Relaxed structures from a DFT study of SiH2 adsorbed on α-cristobalite SiO2(101) with 4.9 single silanols per nm²

They can include metastable forms and reference structures, such as a clean host or a free molecule. Learned potentials proposed many of the starting structures, and made any amorphous part.

A slab (H18O64Si33), relaxed in r2SCAN+rVV10 with the first 40 atoms held:
115
Lattice="12.8567 0 0 -2.0524 12.6918 0 0 0 25" pbc="T T F"
H 7.08 2.814 5
H 3.353 5.987 5
H -0.375 9.16 5
H 8.755 12.333 5
H 1.73 0.184 5.474
H 10.859 3.357 5.474
H 7.132 6.53 5.474
H 3.405 9.703 5.474
O 5.86 1.102 6.332
O 2.133 4.275 6.332
O 11.262 7.448 6.332
O 7.535 10.621 6.332
Si 6.589 2.542 6.355
Si 2.862 5.715 6.355
Si -0.866 8.888 6.355
Si 8.264 12.061 6.355
Si 2.254 0.294 6.843
O 9.267 0.518 6.773
Si 11.383 3.467 6.843
O 5.539 3.691 6.773
Si 7.656 6.64 6.843
O 1.812 6.864 6.773
Si 3.929 9.813 6.843
O 10.941 10.037 6.773
O 0 2.816 6.898
O 9.129 5.989 6.898
O 5.402 9.162 6.898
O 1.675 12.335 6.898
Si 5.232 0.017 7.345
O 2.383 1.84 7.29
Si 1.505 3.19 7.345
O 11.512 5.013 7.29
Si 10.634 6.363 7.345
O 7.785 8.186 7.29
Si 6.907 9.536 7.345
O 4.058 11.358 7.29
O 7.806 2.577 7.414
O 4.078 5.75 7.414
O 0.351 8.923 7.414
O 9.48 12.096 7.414
Si 10.773 11.235 7.849
Si 9.108 1.72 7.85
O 10.409 2.675 7.865
Si 5.378 4.894 7.857
O 6.681 5.848 7.862
Si 1.649 8.065 7.857
O 2.954 9.02 7.863
O -0.774 12.185 7.866
O 5.232 0.627 8.839
O 1.545 3.827 8.827
O 10.667 7.006 8.821
O 6.94 10.188 8.82
O 10.504 10.649 9.325
O 8.932 1.145 9.354
O 5.202 4.345 9.369
O 1.462 7.506 9.361
O 0.168 2.111 10.243
O 9.251 5.301 10.22
O 5.522 8.473 10.203
Si 4.609 0.396 10.307
Si 0.906 3.553 10.28
Si 10.016 6.729 10.264
Si 6.303 9.886 10.261
O 1.81 11.664 10.381
O -0.142 4.732 10.625
O 8.977 7.911 10.62
O 5.26 11.069 10.641
O 3.618 1.61 10.667
Si 11.07 10.8 10.834
Si 9.468 1.347 10.871
Si 5.693 4.536 10.904
Si 1.941 7.694 10.9
O -0.322 10.139 10.897
O 10.936 0.736 11.088
O 7.17 3.927 11.122
O 3.428 7.094 11.103
O -1.625 12.356 11.236
O 9.543 2.901 11.281
O 5.8 6.097 11.321
O 2.046 9.243 11.337
O 5.847 0.452 11.365
Si 12.492 1.062 11.365
O 2.065 3.595 11.406
Si 8.719 4.287 11.373
O 11.181 6.747 11.384
Si 4.965 7.476 11.364
O 7.459 9.92 11.385
Si 1.143 10.589 11.415
Si 5.102 12.277 11.684
O 8.443 0.52 11.826
Si 3.385 2.748 11.804
Si -0.363 5.876 11.755
O 0.918 6.857 11.834
Si 8.771 9.044 11.76
O 10.053 10.024 11.828
O 4.661 3.741 11.856
O -0.151 1.718 12.837
O 8.943 4.987 12.826
O 5.157 8.254 12.793
O 0.993 11.181 12.895
H 0.732 1.627 13.218
O 3.042 2.078 13.239
H 9.841 4.931 13.181
O -0.735 5.183 13.18
H 6.037 8.179 13.189
O 8.4 8.347 13.181
H 4.806 10.578 13.191
O 4.802 11.55 13.174
H -0.293 4.359 13.409
H 8.769 7.475 13.361
H 1.721 11.618 13.41
H 3.625 1.386 13.593
H 6.535 0.97 14.432
Si 3.611 12.43 14.469
H 4.275 11.737 15.628

A slab (H18O64Si33), relaxed in r2SCAN+rVV10 with the first 40 atoms held:
115
Lattice="12.8567 0 0 -2.0524 12.6918 0 0 0 25" pbc="T T F"
H 7.08 2.814 5
H 3.353 5.987 5
H -0.375 9.16 5
H 8.755 12.333 5
H 1.73 0.184 5.474
H 10.859 3.357 5.474
H 7.132 6.53 5.474
H 3.405 9.703 5.474
O 5.86 1.102 6.332
O 2.133 4.275 6.332
O 11.262 7.448 6.332
O 7.535 10.621 6.332
Si 6.589 2.542 6.355
Si 2.862 5.715 6.355
Si -0.866 8.888 6.355
Si 8.264 12.061 6.355
Si 2.254 0.294 6.843
O 9.267 0.518 6.773
Si 11.383 3.467 6.843
O 5.539 3.691 6.773
Si 7.656 6.64 6.843
O 1.812 6.864 6.773
Si 3.929 9.813 6.843
O 10.941 10.037 6.773
O 0 2.816 6.898
O 9.129 5.989 6.898
O 5.402 9.162 6.898
O 1.675 12.335 6.898
Si 5.232 0.017 7.345
O 2.383 1.84 7.29
Si 1.505 3.19 7.345
O 11.512 5.013 7.29
Si 10.634 6.363 7.345
O 7.785 8.186 7.29
Si 6.907 9.536 7.345
O 4.058 11.358 7.29
O 7.806 2.577 7.414
O 4.078 5.75 7.414
O 0.351 8.923 7.414
O 9.48 12.096 7.414
Si 9.105 1.716 7.849
Si 1.654 8.067 7.848
Si 10.781 11.238 7.848
O 10.408 2.672 7.866
Si 5.376 4.89 7.857
O 6.68 5.844 7.863
O 2.952 9.026 7.86
O -0.778 12.199 7.864
O 5.264 0.678 8.814
O 1.482 3.842 8.823
O 10.652 6.978 8.837
O 6.931 10.182 8.822
O 8.925 1.099 9.332
O 1.488 7.494 9.344
O 10.601 10.658 9.346
O 5.165 4.322 9.356
Si 4.574 0.449 10.248
O 1.704 11.746 10.208
O 0.038 2.258 10.326
Si 0.841 3.678 10.289
O 9.155 5.398 10.319
Si 9.996 6.782 10.298
O 5.51 8.508 10.251
Si 6.269 9.938 10.269
O 3.569 1.669 10.57
O 9.008 8.03 10.592
O 5.236 11.137 10.599
O -0.151 4.887 10.657
Si 9.368 1.343 10.868
Si 5.659 4.515 10.891
Si 1.969 7.761 10.868
Si 11.087 10.88 10.873
O 7.127 3.887 11.095
O 3.426 7.126 11.138
O -0.301 10.28 11.137
O 10.85 0.737 11.151
O 9.507 2.913 11.177
O 2.117 9.339 11.183
O -1.646 12.469 11.196
Si 12.391 1.111 11.329
O 5.784 6.078 11.274
Si 1.246 10.683 11.349
O 5.727 0.438 11.382
O 2.034 3.671 11.373
Si 8.666 4.28 11.39
O 11.145 6.809 11.43
Si 4.978 7.472 11.389
O 7.431 9.985 11.395
Si 3.323 2.772 11.731
Si 8.761 9.135 11.75
Si 4.995 12.264 11.739
O 8.319 0.572 11.821
Si -0.345 6.02 11.826
O 0.887 7.065 11.825
O 10.024 10.148 11.842
O 4.617 3.73 11.857
O 5.211 8.153 12.85
O 1.475 11.36 12.813
O -0.214 1.684 12.894
O 8.908 4.838 12.891
O 2.869 2.013 13.107
H 0.72 1.818 13.154
H 6.107 8.085 13.206
O 8.417 8.423 13.17
H 2.375 11.306 13.164
O 4.637 11.557 13.16
H 3.289 1.172 13.319
O -0.405 5.411 13.304
H 9.574 4.342 13.407
H 8.95 7.672 13.448
H 5.058 10.716 13.366
H 11.882 4.635 13.526
H 10.467 1.237 14.073
Si 11.338 2.465 14.141
H 12.188 2.056 15.314

A slab (H18O64Si33), relaxed in r2SCAN+rVV10 with the first 40 atoms held:
115
Lattice="12.8567 0 0 -2.0524 12.6918 0 0 0 25" pbc="T T F"
H 7.08 2.814 5
H 3.353 5.987 5
H -0.375 9.16 5
H 8.755 12.333 5
H 1.73 0.184 5.474
H 10.859 3.357 5.474
H 7.132 6.53 5.474
H 3.405 9.703 5.474
O 5.86 1.102 6.332
O 2.133 4.275 6.332
O 11.262 7.448 6.332
O 7.535 10.621 6.332
Si 6.589 2.542 6.355
Si 2.862 5.715 6.355
Si -0.866 8.888 6.355
Si 8.264 12.061 6.355
Si 2.254 0.294 6.843
O 9.267 0.518 6.773
Si 11.383 3.467 6.843
O 5.539 3.691 6.773
Si 7.656 6.64 6.843
O 1.812 6.864 6.773
Si 3.929 9.813 6.843
O 10.941 10.037 6.773
O 0 2.816 6.898
O 9.129 5.989 6.898
O 5.402 9.162 6.898
O 1.675 12.335 6.898
Si 5.232 0.017 7.345
O 2.383 1.84 7.29
Si 1.505 3.19 7.345
O 11.512 5.013 7.29
Si 10.634 6.363 7.345
O 7.785 8.186 7.29
Si 6.907 9.536 7.345
O 4.058 11.358 7.29
O 7.806 2.577 7.414
O 4.078 5.75 7.414
O 0.351 8.923 7.414
O 9.48 12.096 7.414
Si 5.381 4.894 7.848
Si 1.652 8.065 7.848
Si 10.779 11.236 7.848
Si 9.103 1.717 7.857
O 10.408 2.671 7.864
O 6.679 5.853 7.86
O 2.949 9.026 7.864
O -0.774 12.191 7.866
O 5.209 0.67 8.822
O 1.522 3.804 8.837
O 10.658 7.01 8.822
O 6.939 10.197 8.814
O 5.215 4.322 9.344
O 1.471 7.485 9.346
O 10.597 10.62 9.332
O 8.892 1.15 9.357
O 9.241 5.331 10.248
O 5.433 8.57 10.206
Si 6.25 9.966 10.247
Si 4.567 0.504 10.288
O 0.028 2.22 10.318
Si 0.867 3.606 10.298
Si 9.996 6.762 10.268
O 1.714 11.774 10.323
O -0.123 4.853 10.594
O 8.961 7.959 10.598
O 5.244 11.184 10.571
O 3.575 1.711 10.658
Si 9.386 1.341 10.892
Si 5.696 4.587 10.868
Si 1.957 7.705 10.873
Si 11.042 10.859 10.868
O 10.854 0.714 11.095
O 7.154 3.954 11.137
O 3.426 7.107 11.136
O -0.332 10.255 11.147
O 5.844 6.165 11.185
O 2.08 9.294 11.198
O -1.677 12.429 11.183
O 9.509 2.903 11.28
Si 4.973 7.51 11.349
Si 1.209 10.629 11.327
O 5.761 0.497 11.371
Si 12.393 1.105 11.391
O 2.015 3.634 11.431
Si 8.705 4.299 11.388
O 11.159 6.811 11.394
O 7.403 9.954 11.381
Si 8.721 9.086 11.738
Si 4.997 12.289 11.73
Si 3.382 2.845 11.826
O 4.614 3.89 11.824
Si -0.369 5.959 11.75
O 0.895 6.971 11.841
O 9.994 10.085 11.82
O 8.345 0.553 11.857
O 8.938 4.986 12.847
O 5.201 8.189 12.812
O -0.222 1.668 12.89
O 1.459 11.209 12.89
H 2.393 11.347 13.148
O 4.538 11.531 13.105
H 9.833 4.919 13.204
O -0.715 5.25 13.171
H 6.101 8.135 13.163
O 8.365 8.377 13.159
O 3.324 2.238 13.305
H 4.954 10.687 13.318
H 0.441 1.172 13.409
H -0.185 4.495 13.448
H 8.773 7.527 13.354
H 2.754 1.462 13.53
H -0.726 10.764 14.048
Si 0.154 11.985 14.138
H 0.99 11.557 15.313

A slab (H18O64Si33), relaxed in r2SCAN+rVV10 with the first 40 atoms held:
115
Lattice="12.8567 0 0 -2.0524 12.6918 0 0 0 25" pbc="T T F"
H 7.08 2.814 5
H 3.353 5.987 5
H -0.375 9.16 5
H 8.755 12.333 5
H 1.73 0.184 5.474
H 10.859 3.357 5.474
H 7.132 6.53 5.474
H 3.405 9.703 5.474
O 5.86 1.102 6.332
O 2.133 4.275 6.332
O 11.262 7.448 6.332
O 7.535 10.621 6.332
Si 6.589 2.542 6.355
Si 2.862 5.715 6.355
Si -0.866 8.888 6.355
Si 8.264 12.061 6.355
Si 2.254 0.294 6.843
O 9.267 0.518 6.773
Si 11.383 3.467 6.843
O 5.539 3.691 6.773
Si 7.656 6.64 6.843
O 1.812 6.864 6.773
Si 3.929 9.813 6.843
O 10.941 10.037 6.773
O 0 2.816 6.898
O 9.129 5.989 6.898
O 5.402 9.162 6.898
O 1.675 12.335 6.898
Si 5.232 0.017 7.345
O 2.383 1.84 7.29
Si 1.505 3.19 7.345
O 11.512 5.013 7.29
Si 10.634 6.363 7.345
O 7.785 8.186 7.29
Si 6.907 9.536 7.345
O 4.058 11.358 7.29
O 7.806 2.577 7.414
O 4.078 5.75 7.414
O 0.351 8.923 7.414
O 9.48 12.096 7.414
Si 1.646 8.064 7.847
Si 9.106 1.719 7.855
O 10.408 2.675 7.863
Si 5.377 4.891 7.854
O 6.678 5.849 7.863
O 2.954 9.014 7.867
Si 10.783 11.239 7.852
O -0.774 12.196 7.863
O 5.266 0.669 8.818
O 1.541 3.842 8.818
O 10.656 7.012 8.822
O 6.893 10.141 8.841
O 1.396 7.484 9.331
O 8.932 1.152 9.358
O 5.195 4.309 9.35
O 10.62 10.668 9.356
O 0.098 2.163 10.217
O 9.196 5.363 10.238
O 1.849 11.654 10.25
Si 4.624 0.412 10.27
Si 0.875 3.583 10.257
Si 10.002 6.766 10.271
Si 6.294 9.966 10.328
O 5.505 8.558 10.453
O 3.566 1.587 10.608
O -0.151 4.78 10.597
O 9 7.98 10.636
O 5.299 11.19 10.663
Si 1.934 7.652 10.845
Si 9.427 1.379 10.887
Si 5.675 4.508 10.885
Si -1.717 10.887 10.878
O 3.399 6.987 10.967
O 10.896 0.757 11.125
O 7.154 3.905 11.119
O -0.243 10.281 11.11
O 9.556 2.95 11.243
O 2.106 9.208 11.248
O 5.783 6.07 11.28
O -1.623 12.452 11.255
O 5.786 0.486 11.389
Si 12.443 1.132 11.364
O 2.036 3.598 11.384
Si 8.693 4.308 11.368
O 11.168 6.77 11.391
O 7.526 10.036 11.377
Si 1.311 10.611 11.375
Si 4.894 7.42 11.45
Si 3.349 2.724 11.743
Si -0.375 5.897 11.75
Si 8.817 9.141 11.746
O 4.631 3.706 11.829
O 0.904 6.886 11.835
O 10.112 10.094 11.843
Si 5.051 12.328 11.798
O 8.381 0.628 11.861
O -0.187 1.828 12.821
O 8.899 4.991 12.835
O 1.541 11.268 12.846
H 0.715 1.775 13.169
O 2.983 2.026 13.169
H 9.796 4.938 13.193
O -0.721 5.172 13.165
O 8.476 8.481 13.204
H 2.452 11.266 13.176
O 4.683 11.667 13.226
H -0.37 4.286 13.308
H 3.422 1.199 13.391
H 8.741 7.568 13.36
H 5.242 10.946 13.581
Si 4.85 8.121 13.695
H 6.85 9.147 13.856
H 3.511 8.675 14.01
O 5.912 9.358 14.011
H 5.112 6.953 14.576
